Relaxed structures: WSi2N4 on Mo0.75W0.25Se2

In the stack, the two sheets are strained by up to about 3% to share a cell.

The stack (Mo9N64Se24Si32W19), relaxed in r2SCAN+rVV10:
148
Lattice="11.5196 0 0 -5.7598 9.9763 0 0 0 27.6691" pbc="T T F"
Se 7.68 0.002 7.007
Se 4.799 1.662 7.005
Se 10.558 1.662 7.007
Se 1.921 3.327 7.007
Se 7.681 3.324 7.007
Se -0.96 4.988 7.005
Se 4.798 4.988 7.007
Se 1.92 6.649 7.007
Se -3.839 6.652 7.007
Se -0.961 8.313 7.007
Se 4.8 8.313 7.005
Se -3.839 9.975 7.007
Mo 5.757 0.005 8.662
Mo 2.885 1.663 8.662
W 8.639 1.663 8.661
Mo -0.003 3.33 8.659
Mo 5.757 3.321 8.659
Mo -2.874 4.988 8.662
W 2.88 4.988 8.661
Mo -0.003 6.646 8.662
Mo 5.757 6.656 8.662
W -2.88 8.314 8.658
Mo 2.886 8.314 8.659
Mo 5.757 9.971 8.662
Se -0.96 1.666 10.314
Se 4.801 1.666 10.317
Se 1.918 3.327 10.317
Se 7.678 3.324 10.317
Se -0.959 4.985 10.318
Se 4.799 4.985 10.316
Se -3.838 6.656 10.314
Se 1.922 6.653 10.314
Se -0.964 8.314 10.317
Se 4.797 8.314 10.319
Se -3.838 9.972 10.316
Se 1.921 9.974 10.316
N 1.749 1.004 13.698
N 4.629 0.999 13.701
N 7.509 1.004 13.698
N 10.389 0.999 13.701
N 0.309 3.495 13.694
N 3.191 3.495 13.696
N 6.069 3.495 13.694
N 8.951 3.496 13.696
N -1.13 5.992 13.698
N 1.749 5.988 13.701
N 4.629 5.992 13.698
N 7.509 5.988 13.701
N -2.571 8.483 13.694
N 0.311 8.484 13.696
N 3.189 8.483 13.694
N 6.071 8.484 13.696
Si 0.309 1.833 14.193
Si 3.19 1.833 14.193
Si 6.069 1.833 14.193
Si 8.95 1.833 14.193
Si -1.13 4.328 14.191
Si 1.75 4.325 14.192
Si 4.63 4.328 14.191
Si 7.51 4.325 14.192
Si -2.571 6.821 14.193
Si 0.31 6.821 14.193
Si 3.189 6.821 14.193
Si 6.07 6.821 14.193
Si -4.01 9.316 14.191
Si -1.13 9.314 14.192
Si 1.75 9.316 14.191
Si 4.63 9.314 14.192
N 0.309 1.833 15.925
N 3.189 1.833 15.925
N 6.069 1.833 15.925
N 8.949 1.833 15.925
N -1.13 4.327 15.924
N 1.75 4.326 15.924
N 4.63 4.327 15.924
N 7.509 4.326 15.924
N -2.571 6.821 15.925
N 0.31 6.821 15.925
N 3.189 6.821 15.925
N 6.069 6.821 15.925
N -4.01 9.315 15.924
N -1.13 9.314 15.924
N 1.75 9.315 15.924
N 4.629 9.314 15.924
W 0.309 0.17 17.184
W 3.189 0.17 17.184
W 6.069 0.17 17.184
W 8.949 0.17 17.184
W -1.131 2.664 17.184
W 1.749 2.664 17.185
W 4.629 2.664 17.184
W 7.509 2.664 17.185
W -2.57 5.158 17.184
W 0.31 5.158 17.184
W 3.189 5.158 17.184
W 6.069 5.158 17.184
W -4.01 7.652 17.184
W -1.131 7.652 17.185
W 1.749 7.652 17.184
W 4.629 7.652 17.185
N 0.31 1.832 18.444
N 3.19 1.832 18.444
N 6.07 1.832 18.444
N 8.95 1.832 18.444
N -1.13 4.327 18.444
N 1.75 4.327 18.444
N 4.63 4.327 18.444
N 7.51 4.327 18.444
N -2.57 6.821 18.444
N 0.31 6.821 18.444
N 3.19 6.821 18.444
N 6.07 6.821 18.444
N -4.01 9.315 18.444
N -1.13 9.315 18.444
N 1.75 9.315 18.444
N 4.63 9.315 18.444
Si 0.311 1.833 20.177
Si 3.191 1.833 20.177
Si 6.071 1.833 20.177
Si 8.951 1.833 20.177
Si -1.129 4.327 20.177
Si 1.751 4.327 20.177
Si 4.631 4.327 20.177
Si 7.511 4.327 20.177
Si -2.569 6.821 20.177
Si 0.311 6.821 20.177
Si 3.191 6.821 20.177
Si 6.071 6.821 20.177
Si -4.009 9.315 20.177
Si -1.129 9.315 20.177
Si 1.751 9.315 20.177
Si 4.631 9.315 20.177
N 1.751 1.001 20.674
N 4.631 1.001 20.674
N 7.511 1.001 20.674
N 10.391 1.001 20.674
N 0.311 3.496 20.674
N 3.191 3.496 20.674
N 6.071 3.496 20.674
N 8.951 3.496 20.674
N -1.129 5.99 20.674
N 1.751 5.99 20.674
N 4.631 5.99 20.674
N 7.511 5.99 20.674
N -2.569 8.484 20.674
N 0.311 8.484 20.674
N 3.191 8.484 20.674
N 6.071 8.484 20.674
